Relaxed point defects in TiSi5N8 (Pm)

Each is one defect in a periodic cell, named by the atoms that it adds and removes. Nearby atoms may have rearranged, and its site needn't be the most stable one. Unless it was free, the lattice is the bulk crystal's, which may come from another functional.

Ti in place of one N atom (N47Si30Ti7, charge +5), loosely relaxed in r2SCAN:
84
Lattice="3.8948 -5.8941 -6.6334 3.9327 -5.8941 6.6558 -7.8275 -5.8941 -0.0225" pbc="T T T"
Si -1.474 -10.312 -5.458
Si 1.598 -7.341 -5.076
N 2.548 -8.877 -4.748
N -2.913 -13.251 -4.509
N -2.928 -10.31 -4.498
N 2.433 -5.879 -4.482
N -0.067 -10.324 -4.422
N -0.011 -7.371 -4.391
Si -3.686 -11.782 -3.983
Si -3.701 -8.834 -3.994
Si 4.142 -8.801 -3.93
Si -0.303 -13.266 -2.77
Si -0.308 -10.329 -2.706
Si -0.238 -7.425 -2.688
Si -0.276 -4.414 -2.731
N -3.835 -8.87 -2.252
N -3.709 -5.889 -2.288
N -1.075 -14.734 -2.241
N -3.808 -11.808 -2.24
N -1.087 -11.799 -2.218
N 1.319 -10.307 -2.162
N 4.074 -8.87 -2.241
N -1.075 -8.844 -2.176
N 1.38 -7.413 -2.151
N 1.296 -13.242 -2.15
N -0.873 -5.865 -1.955
Ti -5.631 -8.863 -1.769
Ti 2.236 -5.869 -1.739
Ti 2.235 -11.789 -1.512
Ti 2.327 -8.879 -1.526
Si -2.476 -8.868 -1.154
Si -2.469 -5.938 -1.151
Si -2.441 -11.807 -1.137
Si 5.358 -11.759 -1.127
Si 5.408 -8.837 -1.123
N -2.43 -13.272 -0.177
N 5.387 -13.23 -0.159
N -2.479 -10.329 -0.194
N 5.42 -10.304 -0.151
N -2.469 -7.392 -0.217
N -2.278 -4.419 -0.166
Ti -0.1 -4.436 0.093
N -5.571 -8.887 0.19
N 2.262 -5.856 0.219
N 2.522 -14.732 0.312
N -5.337 -5.885 0.266
N 2.522 -11.786 0.364
N 2.499 -8.848 0.35
Si -5.367 -7.361 1.144
Si 2.507 -13.274 1.236
Si 2.497 -10.316 1.246
Si 2.444 -7.363 1.202
Si 2.568 -4.422 1.168
Si -2.295 -7.408 1.514
Si -2.305 -13.249 1.573
Si -2.264 -10.321 1.551
Si 5.562 -10.305 1.581
Si -2.369 -4.424 1.651
N -1.346 -5.864 1.86
N -1.424 -11.788 2.047
N -1.416 -8.845 2.022
N 0.936 -4.424 1.999
N -3.93 -7.401 2.139
N -1.48 -14.738 2.155
N 1.032 -13.273 2.165
N -3.915 -10.317 2.178
N 1.049 -10.314 2.185
N 1.02 -7.37 2.184
N 3.867 -7.33 2.208
N 3.943 -10.309 2.27
Si 0.241 -11.792 2.635
Si 0.229 -8.855 2.662
Si 0.226 -5.935 2.721
Si -4.179 -10.303 3.907
Si 3.65 -7.305 3.922
N 0.181 -8.84 4.394
N 0.118 -5.853 4.409
N 2.837 -5.878 4.437
N -2.574 -13.231 4.482
N -2.599 -10.314 4.548
N 3.011 -8.863 4.658
Ti -1.568 -11.769 5.032
Ti -1.629 -8.824 5.054
Si 1.443 -8.79 5.515

Ti in place of one N atom (N47Si30Ti7, charge +7), loosely relaxed in r2SCAN:
84
Lattice="3.8948 -5.8941 -6.6334 3.9327 -5.8941 6.6558 -7.8275 -5.8941 -0.0225" pbc="T T T"
Ti -0.143 -10.397 -5.514
Si 1.62 -7.414 -5.096
N -3.157 -10.325 -4.76
N 2.643 -8.79 -4.714
N 2.397 -5.94 -4.585
N -2.844 -13.169 -4.49
N -0.009 -7.727 -4.41
Si -3.79 -11.789 -3.985
Si -3.794 -8.854 -3.998
Si 4.216 -8.726 -3.898
Si -0.327 -13.162 -2.681
Si -0.25 -7.427 -2.674
Si -0.268 -4.431 -2.7
N -3.803 -11.745 -2.271
N -3.797 -8.911 -2.282
N -3.727 -5.992 -2.292
N -1.131 -14.633 -2.218
N 1.286 -10.295 -2.218
N 4.062 -8.833 -2.218
N -1.032 -5.932 -2.2
N 1.282 -13.219 -2.086
N 1.328 -7.363 -2.076
N -1.1 -11.765 -2.014
Si -0.338 -10.29 -1.981
N -1.09 -8.813 -2.018
N 1.26 -4.366 -1.946
Ti 2.271 -11.755 -1.513
Ti -5.55 -8.791 -1.528
Ti 2.301 -8.824 -1.544
Ti 2.261 -5.863 -1.512
Si -2.415 -5.996 -1.2
Si -2.579 -11.796 -1.069
Si 5.331 -11.782 -1.077
Si -2.571 -8.846 -1.088
Si 5.351 -8.8 -1.066
N 5.323 -13.29 -0.172
N -2.486 -13.242 -0.11
N -2.458 -10.313 -0.104
N 5.412 -10.3 -0.15
N -2.503 -7.373 -0.148
N -2.368 -4.454 -0.125
Si 1.362 -16.236 0.286
N 2.571 -14.902 0.309
N 2.531 -8.876 0.329
N -5.241 -5.73 0.264
N 2.554 -11.869 0.359
N -5.231 -8.781 0.374
N 2.556 -5.88 0.377
Si 2.511 -13.35 1.242
Si 2.538 -10.354 1.232
Si 2.536 -7.393 1.235
Si -5.297 -7.277 1.201
Si -1.069 -4.42 1.202
Si 2.545 -4.398 1.247
Si -2.344 -13.285 1.627
Si -2.328 -10.287 1.638
Si 5.515 -10.331 1.605
Si -2.254 -7.32 1.576
N -1.254 -5.937 1.935
N 0.855 -4.413 1.996
N -1.507 -14.734 2.101
N 1.003 -13.339 2.088
N 1.013 -10.357 2.086
N -1.487 -8.825 2.194
N 1.08 -7.429 2.192
N -3.89 -6.972 2.224
N -1.491 -11.772 2.275
N 3.913 -10.388 2.265
N 3.895 -7.367 2.291
N -3.916 -10.243 2.366
Si 0.308 -11.835 2.61
Si 0.267 -8.89 2.628
Si 0.317 -5.996 2.746
Si 3.583 -7.352 3.967
Si -4.299 -10.26 4.061
N 0.171 -8.983 4.366
N 0.114 -5.944 4.433
N 2.77 -5.879 4.449
Ti -1.642 -11.721 4.466
N 2.874 -8.857 4.492
N -2.658 -13.19 4.647
Ti -1.579 -8.76 4.919
N -2.865 -10.275 5.17
Si 1.491 -8.808 5.461

Ti in place of one N atom (N47Si30Ti7, charge -1, atomic moments summing to 1.6 μB), loosely relaxed in r2SCAN:
84
Lattice="3.8948 -5.8941 -6.6334 3.9327 -5.8941 6.6558 -7.8275 -5.8941 -0.0225" pbc="T T T"
Si -1.427 -10.306 -5.435
Si 1.61 -7.339 -5.076
N 2.466 -8.811 -4.605
N -2.911 -13.244 -4.52
N -2.911 -10.293 -4.523
N 2.453 -5.87 -4.526
N -0.001 -10.305 -4.429
N -0.006 -7.358 -4.417
Si -3.672 -11.769 -3.975
Si -3.709 -8.826 -3.975
Si 4.129 -8.813 -3.958
Si -0.266 -13.247 -2.708
Si -0.279 -10.294 -2.72
Si -0.324 -7.359 -2.728
Si -0.073 -4.399 -2.594
N -3.748 -11.772 -2.284
N -3.811 -8.814 -2.266
N -1.117 -8.841 -2.257
N 4.035 -8.828 -2.251
N -1.069 -14.72 -2.221
N -1.041 -11.773 -2.197
N -1.083 -5.869 -2.148
N 1.306 -13.236 -2.049
N 1.28 -10.229 -2.043
N 1.13 -7.249 -1.875
Ti 2.207 -5.567 -1.798
Ti -5.612 -8.984 -1.576
Ti 2.244 -11.72 -1.497
Ti 2.248 -8.705 -1.52
Si -2.462 -11.775 -1.186
Si -2.488 -8.835 -1.195
Si 5.36 -8.827 -1.157
Si -2.535 -5.847 -1.203
Si 5.362 -11.762 -1.141
N -2.433 -13.247 -0.213
N 5.405 -13.233 -0.172
N -2.431 -10.297 -0.213
N 5.406 -10.3 -0.167
N -2.364 -7.333 -0.211
Ti 0.185 -6.296 -0.151
N -2.462 -4.384 -0.215
N 2.518 -14.719 0.337
N -5.295 -8.824 0.333
N -5.314 -5.887 0.318
N 2.388 -5.884 0.276
N 2.513 -11.765 0.379
N 2.53 -8.843 0.362
Si 2.504 -13.252 1.236
Si -5.319 -7.365 1.199
Si 2.537 -7.337 1.184
Si 2.49 -4.413 1.183
Si 2.529 -10.294 1.282
Si -2.283 -13.244 1.536
Si -2.298 -10.307 1.534
Si -2.294 -4.378 1.536
Si 5.539 -10.284 1.6
Si -2.298 -7.359 1.555
N -1.376 -5.864 1.932
N -1.415 -14.706 2.003
N -1.424 -11.771 1.996
N -1.434 -8.828 2.016
N 1.011 -10.293 2.143
N 0.971 -7.325 2.053
N 1.026 -13.245 2.158
N -3.912 -10.322 2.188
N -3.894 -7.342 2.216
N 3.918 -7.329 2.204
N 1.017 -4.399 2.156
N 3.94 -10.298 2.284
Si 0.216 -11.769 2.646
Si 0.22 -8.826 2.648
Si 0.239 -5.852 2.716
Si -4.185 -10.311 3.894
Si 3.628 -7.364 3.912
N 0.105 -11.752 4.358
N 0.157 -8.787 4.362
N 2.864 -8.837 4.432
N 0.123 -5.879 4.409
N 2.82 -5.883 4.404
N -2.666 -13.315 4.546
N -2.629 -10.336 4.589
Ti -1.677 -11.877 5.078
Ti -1.617 -8.852 5.078
Si 1.485 -8.808 5.462

Ti in place of one N atom (N47Si30Ti7, charge -3), loosely relaxed in r2SCAN:
84
Lattice="3.8948 -5.8941 -6.6334 3.9327 -5.8941 6.6558 -7.8275 -5.8941 -0.0225" pbc="T T T"
Si 1.564 -7.399 -5.127
N 2.495 -8.847 -4.621
N -0.064 -7.437 -4.553
N 2.342 -5.923 -4.592
N 0.165 -10.333 -4.546
N 4.858 -7.462 -4.436
Ti -2.015 -10.314 -4.296
Si -3.821 -11.834 -4.027
Si -3.764 -8.738 -3.987
Si 4.103 -8.884 -3.911
Si -0.33 -7.413 -2.871
Si -0.295 -13.301 -2.766
Si -0.154 -10.371 -2.746
Si -0.286 -4.411 -2.723
N -1.176 -11.771 -2.405
N -1.172 -8.934 -2.428
N -1.177 -14.744 -2.312
N -1.072 -5.929 -2.321
N -3.789 -5.843 -2.261
N -3.879 -11.826 -2.242
N 3.97 -8.865 -2.199
N -3.871 -8.698 -2.214
N 1.183 -7.479 -2.081
N 1.153 -13.317 -2
N 1.252 -4.444 -2.021
N 1.273 -10.445 -1.939
Ti 2.207 -8.93 -1.49
Ti -5.621 -8.795 -1.533
Ti 2.187 -5.961 -1.549
Ti 2.33 -12.032 -1.333
Si -2.419 -5.926 -1.256
Si -2.5 -11.785 -1.224
Si 5.387 -11.778 -1.154
Si -2.496 -8.841 -1.222
Si 5.345 -8.842 -1.163
N -2.426 -10.31 -0.254
N -2.418 -13.242 -0.234
N 5.419 -10.302 -0.179
N -2.362 -7.374 -0.248
N -2.25 -4.478 -0.243
N -5.392 -8.845 0.349
N 2.439 -5.883 0.342
N 2.474 -8.768 0.379
Si -4.519 -4.383 0.417
N 2.488 -11.624 0.471
N -5.457 -5.88 0.522
N 1.937 -15.093 0.832
Si 2.391 -13.281 1.058
Si 2.459 -4.418 1.238
Si 2.466 -10.209 1.313
Si -5.394 -7.391 1.267
Si 2.481 -7.322 1.272
Si -2.298 -13.217 1.534
Si -2.301 -10.289 1.526
Si -2.275 -7.376 1.524
Si -2.106 -4.453 1.523
Si 5.516 -10.292 1.572
N -1.493 -14.692 2.02
N -1.451 -11.74 1.998
N -1.424 -8.831 1.965
N -1.36 -5.94 2.006
N 0.951 -13.125 2.117
N -3.923 -10.304 2.166
N 0.986 -10.224 2.207
N -3.898 -7.39 2.164
N 1.026 -7.357 2.207
N 3.919 -7.313 2.235
N 1.001 -4.45 2.193
N 3.921 -10.231 2.25
Si 0.2 -11.709 2.676
Si 0.174 -8.797 2.728
Si 0.241 -5.915 2.74
Si -4.174 -10.294 3.889
Si 3.662 -7.344 3.954
N 0.101 -8.773 4.422
N 2.849 -8.835 4.422
N 0.144 -5.876 4.435
N 2.838 -5.875 4.401
N -2.641 -13.198 4.649
N -2.664 -10.223 4.569
Ti -1.638 -11.607 5.176
Ti -1.582 -8.811 5.473
Si 1.442 -8.83 5.453
N 1.592 -7.365 6.427

Ti in place of one N atom (N47Si30Ti7, charge +2, atomic moments summing to 2.4 μB), loosely relaxed in r2SCAN:
84
Lattice="3.8948 -5.8941 -6.6334 3.9327 -5.8941 6.6558 -7.8275 -5.8941 -0.0225" pbc="T T T"
Si -1.442 -10.304 -5.435
Si 1.594 -7.352 -5.05
N 2.454 -8.827 -4.579
N -2.909 -13.262 -4.532
N -2.917 -10.305 -4.503
N 2.441 -5.875 -4.491
N -0.024 -10.312 -4.42
N -0.025 -7.358 -4.396
Si -3.671 -11.79 -3.996
Si -3.727 -8.839 -3.984
Si 4.115 -8.823 -3.974
Si -0.277 -13.251 -2.733
Si -0.299 -10.302 -2.708
Si -0.297 -7.386 -2.7
Si -0.176 -4.375 -2.684
N -3.771 -11.815 -2.273
N -3.897 -8.906 -2.25
N 4.069 -8.875 -2.263
N -3.772 -5.89 -2.287
N -1.058 -14.725 -2.228
N -1.066 -11.783 -2.213
N -1.128 -8.836 -2.217
N 1.303 -13.237 -2.078
N 1.283 -10.27 -2.058
N -0.975 -5.863 -2.054
N 1.256 -7.334 -2.013
Ti 2.227 -5.763 -1.838
Ti -5.708 -8.919 -1.626
Ti 2.304 -8.8 -1.551
Ti 2.242 -11.756 -1.49
Si -2.447 -11.797 -1.166
Si -2.524 -8.862 -1.174
Si 5.392 -8.84 -1.15
Si -2.499 -5.899 -1.17
Si 5.374 -11.775 -1.128
N -2.426 -13.265 -0.212
N 5.421 -13.242 -0.151
N -2.463 -10.324 -0.205
N 5.42 -10.31 -0.168
N -2.467 -7.376 -0.219
N -2.301 -4.416 -0.185
Ti 0.099 -5.218 -0.018
N 2.305 -5.85 0.225
N 2.513 -14.723 0.334
N -5.368 -8.826 0.26
N 2.51 -8.838 0.336
N -5.315 -5.877 0.292
N 2.51 -11.777 0.38
Si 2.496 -13.262 1.249
Si -5.319 -7.355 1.179
Si 2.479 -7.338 1.179
Si 2.54 -4.402 1.182
Si 2.509 -10.297 1.264
Si -2.289 -13.246 1.534
Si -2.271 -10.313 1.539
Si -2.29 -7.387 1.531
Si 5.553 -10.297 1.575
Si -2.311 -4.397 1.595
N -1.361 -5.89 1.916
N -1.422 -11.783 2.015
N -1.416 -8.838 2.022
N 0.956 -4.433 2.037
N -1.45 -14.722 2.051
N 1.022 -13.267 2.183
N -3.906 -10.311 2.182
N 1.026 -10.307 2.165
N -3.901 -7.364 2.19
N 1.027 -7.359 2.163
N 3.901 -7.303 2.175
N 3.948 -10.3 2.258
Si 0.227 -11.781 2.641
Si 0.235 -8.843 2.675
Si 0.237 -5.914 2.737
Si -4.176 -10.301 3.898
Si 3.626 -7.323 3.882
N 0.17 -8.835 4.406
N 0.121 -5.879 4.43
N 2.832 -5.87 4.41
N -2.628 -13.265 4.523
N 2.9 -8.811 4.451
N -2.605 -10.322 4.563
Ti -1.617 -11.806 5.058
Ti -1.615 -8.834 5.08
Si 1.506 -8.809 5.492

Ti in place of one N atom (N47Si30Ti7, charge +4, atomic moments summing to 0.9 μB), loosely relaxed in r2SCAN:
84
Lattice="3.8948 -5.8941 -6.6334 3.9327 -5.8941 6.6558 -7.8275 -5.8941 -0.0225" pbc="T T T"
Si -1.481 -10.315 -5.458
Si 1.6 -7.35 -5.087
N 2.538 -8.886 -4.739
N -2.912 -13.255 -4.505
N -2.935 -10.312 -4.503
N 2.44 -5.888 -4.52
N -0.084 -10.323 -4.411
N -0.009 -7.378 -4.397
Si -3.697 -11.785 -3.99
Si -3.708 -8.834 -4.001
Si 4.14 -8.806 -3.926
Si -0.303 -13.265 -2.765
Si -0.316 -10.323 -2.696
Si -0.238 -7.407 -2.688
Si -0.143 -4.414 -2.704
N -3.819 -11.796 -2.25
N -3.834 -8.866 -2.262
N -3.706 -5.887 -2.297
N -1.075 -14.737 -2.24
N -1.093 -11.798 -2.215
N 4.065 -8.865 -2.237
N -1.077 -8.834 -2.175
N 1.38 -7.406 -2.153
N 1.291 -13.244 -2.134
N 1.308 -10.305 -2.145
N -0.861 -5.857 -1.966
Ti -5.632 -8.876 -1.755
Ti 2.219 -5.85 -1.721
Ti 2.234 -11.786 -1.507
Ti 2.317 -8.869 -1.518
Si -2.484 -8.859 -1.16
Si -2.452 -5.927 -1.168
Si -2.459 -11.803 -1.146
Si 5.359 -11.768 -1.133
Si 5.401 -8.838 -1.128
N -2.439 -13.269 -0.185
N 5.385 -13.242 -0.171
N -2.478 -10.324 -0.2
N 5.417 -10.308 -0.165
N -2.47 -7.383 -0.222
N -2.321 -4.42 -0.162
N -5.532 -8.88 0.196
N 2.305 -5.861 0.226
Ti -0.196 -4.436 0.187
N 2.516 -14.734 0.311
N -5.341 -5.889 0.269
N 2.523 -11.785 0.366
N 2.503 -8.846 0.355
Si -5.364 -7.367 1.146
Si 2.509 -13.275 1.235
Si 2.455 -7.357 1.204
Si 2.564 -4.42 1.172
Si 2.507 -10.314 1.259
Si -2.267 -10.318 1.546
Si -2.296 -7.398 1.51
Si -2.305 -13.252 1.566
Si 5.557 -10.309 1.57
Si -2.391 -4.425 1.661
N -1.361 -5.86 1.881
N -1.426 -11.788 2.038
N -1.42 -8.839 2.018
N 0.953 -4.425 2.029
N -1.472 -14.737 2.121
N -3.928 -7.393 2.145
N 1.031 -13.272 2.158
N -3.912 -10.315 2.18
N 1.031 -10.314 2.155
N 1.019 -7.367 2.176
N 3.875 -7.332 2.213
N 3.947 -10.311 2.262
Si 0.241 -11.789 2.627
Si 0.23 -8.854 2.651
Si 0.226 -5.933 2.722
Si -4.176 -10.309 3.908
Si 3.656 -7.325 3.93
N 0.184 -8.845 4.382
N 0.115 -5.862 4.411
N 2.843 -5.886 4.438
N -2.564 -13.235 4.479
N -2.596 -10.316 4.552
N 3.028 -8.873 4.653
Ti -1.561 -11.775 5.033
Ti -1.621 -8.825 5.053
Si 1.461 -8.804 5.495

Ti in place of one N atom (N47Si30Ti7, charge +6, atomic moments summing to 0.9 μB), loosely relaxed in r2SCAN:
84
Lattice="3.8948 -5.8941 -6.6334 3.9327 -5.8941 6.6558 -7.8275 -5.8941 -0.0225" pbc="T T T"
Ti -0.122 -10.364 -5.421
Si 1.621 -7.417 -5.1
N -3.148 -10.316 -4.745
N 2.639 -8.798 -4.703
N 2.396 -5.941 -4.586
N -2.856 -13.171 -4.474
N -0.017 -7.722 -4.433
Si -3.789 -11.781 -3.983
Si -3.795 -8.843 -3.997
Si 4.208 -8.725 -3.886
Si -0.328 -13.179 -2.704
Si -0.251 -7.428 -2.698
Si -0.267 -4.436 -2.712
N -3.804 -11.737 -2.266
N -3.799 -8.893 -2.277
N -3.705 -5.964 -2.278
N -1.134 -14.645 -2.228
N 1.305 -10.305 -2.238
N 4.056 -8.824 -2.205
N -1.02 -5.94 -2.219
N 1.273 -13.223 -2.09
Si -0.333 -10.301 -2.13
N -1.092 -8.826 -2.058
N 1.322 -7.38 -2.079
N -1.104 -11.77 -2.046
N 1.262 -4.396 -1.961
Ti 2.263 -11.765 -1.513
Ti -5.557 -8.821 -1.535
Ti 2.292 -8.838 -1.537
Ti 2.259 -5.883 -1.507
Si -2.389 -5.978 -1.198
Si -2.568 -11.786 -1.07
Si 5.34 -11.787 -1.082
Si -2.557 -8.847 -1.09
Si 5.357 -8.799 -1.067
N 5.349 -13.294 -0.176
N 5.417 -10.302 -0.152
N -2.466 -7.37 -0.16
N -2.466 -13.236 -0.114
N -2.475 -10.309 -0.104
N -2.311 -4.448 -0.131
N -5.299 -5.764 0.226
Si 1.373 -16.224 0.295
N 2.518 -14.865 0.291
N 2.519 -8.871 0.336
N 2.538 -11.859 0.359
N -5.263 -8.784 0.37
N 2.535 -5.877 0.382
Si 2.48 -13.348 1.231
Si 2.524 -10.352 1.235
Si 2.53 -7.388 1.24
Si -5.325 -7.268 1.187
Si -1.067 -4.42 1.191
Si 2.537 -4.392 1.25
Si -2.333 -13.262 1.634
Si -2.324 -10.292 1.646
Si 5.519 -10.327 1.602
Si -2.252 -7.323 1.568
N -1.252 -5.935 1.939
N 0.846 -4.411 2.008
N -1.507 -14.727 2.096
N 0.988 -13.317 2.104
N 1.01 -10.352 2.103
N -1.478 -8.822 2.18
N 1.081 -7.426 2.204
N -3.898 -6.99 2.201
N -1.491 -11.761 2.278
N 3.914 -10.38 2.253
N 3.898 -7.362 2.28
N -3.921 -10.241 2.356
Si 0.28 -11.819 2.639
Si 0.264 -8.887 2.645
Si 0.31 -5.998 2.753
Si 3.595 -7.355 3.957
Si -4.283 -10.27 4.052
N 0.176 -8.961 4.382
N 0.115 -5.937 4.44
N 2.781 -5.884 4.447
N 2.88 -8.857 4.467
N -2.648 -13.223 4.629
Ti -1.6 -11.766 4.73
Ti -1.585 -8.771 4.935
N -2.869 -10.27 5.164
Si 1.511 -8.823 5.463

Si in place of one N atom (N47Si31Ti6, charge +1), loosely relaxed in r2SCAN:
84
Lattice="3.8948 -5.8941 -6.6334 3.9327 -5.8941 6.6558 -7.8275 -5.8941 -0.0225" pbc="T T T"
Si -1.783 -10.29 -5.608
Si 1.693 -7.44 -5.151
N 2.696 -8.813 -4.751
N -3.148 -10.324 -4.575
N 2.401 -5.953 -4.595
N -2.845 -13.217 -4.424
Si 0.002 -9.791 -4.434
N -0.021 -7.843 -4.434
Si -3.77 -11.813 -3.966
Si -3.806 -8.844 -3.968
Si 4.239 -8.826 -3.94
Si -0.314 -13.209 -2.714
Si -0.297 -4.442 -2.732
Si -0.296 -7.453 -2.65
Si -0.304 -10.307 -2.326
N -3.838 -8.849 -2.251
N -1.075 -5.961 -2.313
N -1.061 -14.707 -2.205
N -3.843 -11.785 -2.25
N 4.063 -8.857 -2.235
N 1.289 -13.185 -2.15
N -1.11 -11.802 -2.075
N 1.294 -7.434 -2.081
N -1.102 -8.811 -1.967
N 1.224 -4.439 -1.985
N 1.266 -10.344 -1.684
Ti 2.323 -11.829 -1.46
Ti -5.601 -8.852 -1.536
Ti 2.33 -8.854 -1.472
Ti 2.222 -5.917 -1.533
Si -2.449 -5.924 -1.24
Si -2.544 -11.8 -1.117
Si 5.373 -11.792 -1.149
Si -2.57 -8.826 -1.09
Si 5.383 -8.841 -1.126
N -2.253 -4.438 -0.369
N -2.485 -13.278 -0.179
N 5.385 -13.295 -0.216
N -2.52 -10.319 -0.165
N 5.413 -10.328 -0.178
N -2.528 -7.325 -0.186
N 2.241 -14.699 0.172
N -5.454 -5.891 0.245
N -5.32 -8.805 0.344
N 2.508 -5.888 0.338
N 2.592 -11.851 0.43
N 2.571 -8.845 0.389
Si 2.407 -13.344 1.201
Si 2.53 -7.358 1.245
Si -5.327 -7.309 1.205
Si 2.53 -4.405 1.228
Si 2.517 -10.337 1.255
Si -1.938 -4.406 1.329
Si -2.279 -7.313 1.548
Si -2.305 -13.255 1.557
Si -2.294 -10.302 1.57
Si 5.535 -10.334 1.566
N -1.293 -5.9 1.927
N -1.498 -14.732 2.049
N -1.435 -11.783 2.026
N -1.441 -8.814 2.03
N 1.008 -10.325 2.112
N 0.982 -13.296 2.169
N 3.938 -10.377 2.239
N -3.904 -10.27 2.215
N 1.061 -7.379 2.161
N 3.929 -7.316 2.235
N -3.909 -7.189 2.208
N 1.095 -4.425 2.198
Si 0.218 -11.791 2.638
Si 0.238 -8.84 2.625
Si 0.295 -5.903 2.677
Si -4.214 -10.303 3.904
Si 3.639 -7.357 3.916
N 0.139 -8.849 4.346
N 0.149 -11.788 4.351
N 2.852 -8.836 4.352
N 0.149 -5.893 4.39
N 2.852 -5.892 4.439
N -2.636 -10.34 4.528
N -2.635 -13.284 4.577
Ti -1.666 -8.827 4.917
Ti -1.627 -11.799 5.009
Si 1.491 -8.847 5.396

Si in place of one N atom (N47Si31Ti6, charge +3), loosely relaxed in r2SCAN:
84
Lattice="3.8948 -5.8941 -6.6334 3.9327 -5.8941 6.6558 -7.8275 -5.8941 -0.0225" pbc="T T T"
Si -2.434 -10.412 -6.232
Si 1.713 -7.426 -5.149
Si -0.183 -9.588 -4.798
N -3.187 -10.335 -4.708
N 2.671 -8.817 -4.728
N 2.414 -5.943 -4.616
N -2.85 -13.22 -4.44
N 0.006 -7.729 -4.42
Si -3.774 -11.824 -3.971
Si -3.821 -8.849 -3.986
Si 4.231 -8.829 -3.936
Si -0.308 -13.232 -2.673
Si -0.265 -4.444 -2.743
Si -0.433 -10.299 -2.611
Si -0.271 -7.428 -2.636
N -3.812 -11.73 -2.263
N -3.825 -8.872 -2.262
N -3.741 -5.931 -2.312
N -1.058 -5.949 -2.324
N -1.097 -14.696 -2.167
N 1.236 -10.314 -2.205
N 4.025 -8.834 -2.228
N -1.103 -11.795 -2.112
N 1.308 -7.37 -2.053
N 1.285 -13.312 -1.992
N -1.099 -8.811 -2.034
N 1.261 -4.427 -1.99
Ti 2.235 -11.762 -1.584
Ti 2.257 -8.87 -1.564
Ti -5.575 -8.86 -1.475
Ti 2.271 -5.889 -1.48
Si -2.399 -5.938 -1.233
Si -2.522 -11.782 -1.11
Si 5.341 -11.809 -1.138
Si -2.539 -8.835 -1.092
Si 5.334 -8.825 -1.106
N -2.219 -4.453 -0.383
N -2.478 -13.252 -0.167
N 5.359 -13.318 -0.213
N 5.385 -10.331 -0.186
N -2.488 -7.339 -0.181
N -2.497 -10.311 -0.129
N -5.367 -5.914 0.243
N 2.528 -11.843 0.334
N 2.515 -8.86 0.323
N -5.24 -8.83 0.41
N 2.573 -5.861 0.392
N 2.603 -14.901 0.498
Si 2.434 -13.274 1.247
Si 2.516 -10.334 1.215
Si 2.524 -7.374 1.226
Si -5.288 -7.32 1.256
Si -1.976 -4.384 1.322
Si 2.596 -4.412 1.346
Si -2.319 -13.255 1.571
Si -2.277 -10.293 1.607
Si 5.523 -10.336 1.557
Si -2.268 -7.314 1.559
N -1.503 -14.734 2.031
N -1.338 -5.874 1.958
N 0.965 -13.306 2.11
N -1.456 -11.778 2.118
N 1.012 -10.335 2.096
N -1.437 -8.811 2.084
N 1.048 -7.375 2.143
N 3.923 -10.397 2.215
N 3.916 -7.35 2.237
N 1.107 -4.427 2.237
N -3.873 -7.203 2.262
N -3.825 -10.279 2.399
Si 0.231 -11.795 2.625
Si 0.254 -8.844 2.598
Si 0.28 -5.899 2.664
Si 3.648 -7.357 3.919
Si -4.198 -10.288 4.096
N 0.191 -8.899 4.329
N 2.891 -8.838 4.356
N 0.109 -5.953 4.393
N 2.86 -5.905 4.493
N -2.605 -13.276 4.576
Ti -1.56 -11.84 4.971
Ti -1.472 -8.772 5.093
N -2.767 -10.259 5.236
Si 1.556 -8.864 5.401

Si in place of one N atom (N47Si31Ti6, charge +5), loosely relaxed in r2SCAN:
84
Lattice="3.8948 -5.8941 -6.6334 3.9327 -5.8941 6.6558 -7.8275 -5.8941 -0.0225" pbc="T T T"
Si -1.416 -10.312 -5.438
Si 1.619 -7.344 -5.029
N -2.89 -13.231 -4.525
N -2.888 -10.31 -4.496
N 0.01 -10.307 -4.45
N 2.484 -8.814 -4.528
N 2.439 -5.863 -4.512
N -0.028 -7.313 -4.435
Si -3.691 -11.772 -3.985
Si -3.673 -8.843 -3.989
Si 4.179 -8.81 -3.971
Si -0.28 -7.392 -2.752
Si -0.302 -13.283 -2.743
Si -0.307 -10.329 -2.74
N 4.081 -8.789 -2.254
N -3.757 -5.867 -2.265
N -1.061 -14.763 -2.226
N -1.097 -11.8 -2.245
N -3.845 -11.697 -2.237
N -3.778 -8.786 -2.245
N -1.077 -8.829 -2.228
N -1.039 -5.767 -2.152
N 1.282 -13.306 -2.101
N 1.287 -10.312 -2.124
N 1.254 -7.308 -2.051
Ti 2.278 -11.811 -1.682
Ti 2.286 -8.825 -1.682
Ti -5.515 -8.918 -1.61
Ti 2.226 -5.881 -1.534
Si -2.445 -11.785 -1.152
Si 5.403 -11.767 -1.136
Si -2.427 -8.854 -1.142
Si 5.406 -8.833 -1.139
Si -2.543 -5.966 -1.114
Si -0.309 -4.426 -0.969
N -2.41 -13.261 -0.194
N -2.415 -10.315 -0.194
N 5.416 -10.306 -0.17
N -2.38 -7.376 -0.174
N -2.091 -4.415 -0.179
N 5.437 -13.239 -0.137
N 2.472 -11.828 0.222
N 2.473 -8.808 0.22
N 2.56 -14.745 0.311
N -5.314 -8.838 0.255
N -5.254 -5.883 0.283
N 2.497 -5.891 0.306
Si 2.588 -10.319 0.94
Si 2.51 -13.264 1.18
Si -5.295 -7.354 1.19
Si 2.526 -7.381 1.192
Si 2.56 -4.409 1.225
Si -2.252 -13.265 1.547
Si -2.248 -10.322 1.551
Si 5.57 -10.304 1.567
Si -2.247 -7.383 1.593
Si -2.232 -4.42 1.715
N -1.372 -11.784 2.029
N -1.355 -8.867 2.021
N -1.437 -14.749 2.119
N 3.891 -10.305 2.114
N -1.38 -5.909 2.086
N 1.039 -4.4 2.098
N 1.06 -13.265 2.161
N -3.866 -10.331 2.201
N -3.881 -7.39 2.188
N 1.086 -7.371 2.17
N 3.937 -7.404 2.214
N 1.282 -10.315 2.323
Si 0.244 -11.832 2.67
Si 0.253 -8.794 2.679
Si 0.3 -5.885 2.676
Si 2.778 -10.317 3.344
Si -4.168 -10.333 3.906
Si 3.694 -7.361 3.91
N 0.176 -8.849 4.396
N 0.199 -5.872 4.386
N 2.893 -5.935 4.45
N 2.908 -8.974 4.515
N -2.597 -13.368 4.594
N -2.595 -10.371 4.578
Ti -1.627 -11.84 5.08
Ti -1.644 -8.866 5.073
Si 1.392 -8.754 5.544
